Relaxed structures: AlAs0.375Sb0.625/InAs0.6875P0.3125 on InP(001)

Each layer is strained to the substrate's lattice, and an alloy is one quasirandom cell.

A superlattice of the two layers (Al24As29In24P6Sb13), relaxed in r2SCAN:
96
Lattice="8.3226 0 0 0 8.3226 0 0 0 36.692" pbc="T T T"
Al 4.055 0.029 0.828
Al 4.064 4.132 0.81
Al 0.108 4.163 0.835
Al 0.116 8.321 0.852
As 2.099 0.018 2.332
Sb 6.233 0.02 2.313
As 2.099 4.144 2.312
Sb 6.233 4.142 2.308
Al 2.156 6.238 3.685
Al 2.09 2.085 3.753
Al 6.242 2.082 3.927
Al 6.137 6.242 3.861
As 0.042 2.083 5.219
As 4.124 2.083 5.22
As 4.103 6.241 5.229
Sb 0.03 6.241 5.282
Al 4.139 0.006 6.606
Al 4.14 4.157 6.607
Al 0.014 0.136 6.731
Al 0.013 4.026 6.732
Sb 2.119 0.046 8.281
Sb 6.198 0.044 8.278
Sb 2.119 4.116 8.28
Sb 6.198 4.119 8.277
Al 2.083 6.242 9.802
Al 6.243 6.241 9.846
Al 2.196 2.082 9.932
Al 6.109 2.083 9.968
Sb 0.021 2.084 11.43
As 4.122 2.084 11.445
Sb 0.033 6.239 11.437
Sb 4.133 6.24 11.434
Al 4.064 0.113 12.924
Al 4.06 4.049 12.935
Al 0.117 0.005 13.041
Al 0.121 4.156 13.052
As 2.132 0.038 14.469
Sb 6.212 0.04 14.462
As 2.132 4.124 14.491
Sb 6.212 4.121 14.471
Al 2.2 6.253 15.821
Al 2.094 2.068 15.943
Al 6.095 6.245 15.994
Al 6.254 2.077 16.116
Sb 0.03 6.256 17.336
As 0.052 2.062 17.382
As 4.132 2.065 17.38
As 4.101 6.258 17.391
In 4.165 0.011 19.023
In 0.03 4.089 19.035
In 4.132 4.152 18.967
In 8.313 0.067 19.09
As 6.224 4.146 20.548
As 2.096 0.018 20.635
P 6.223 0.019 20.555
As 2.1 4.143 20.61
In 6.219 2.043 22.119
In 6.247 6.283 22.08
In 2.1 2.093 22.22
In 2.075 6.229 22.178
As 8.291 2.089 23.732
As 4.191 6.234 23.706
As 8.293 6.235 23.724
As 4.191 2.088 23.77
In 8.32 -0.001 25.301
In 4.213 4.184 25.337
In 8.27 4.163 25.339
In 4.166 8.299 25.299
As 2.085 4.176 26.878
P 6.237 4.176 26.88
As 2.086 8.308 26.878
As 6.239 8.309 26.877
In 2.127 2.076 28.447
In 6.205 2.121 28.385
In 6.242 6.203 28.43
In 2.082 6.246 28.491
P 4.192 2.079 29.948
As 8.301 2.078 29.949
P 4.188 6.243 29.949
P 8.298 6.244 29.944
In 4.184 4.161 31.428
In 4.232 8.321 31.449
In 8.305 4.207 31.464
In 8.255 8.276 31.486
As 2.092 4.175 32.986
As 2.09 8.309 32.961
As 6.236 4.172 33.061
P 6.235 8.308 33.052
In 2.064 2.072 34.521
In 6.255 2.035 34.584
In 2.099 6.25 34.559
In 6.232 6.284 34.62
As 4.121 2.071 36.133
As 0.038 2.071 36.181
As 0.043 6.251 36.184
As 4.127 6.251 36.206
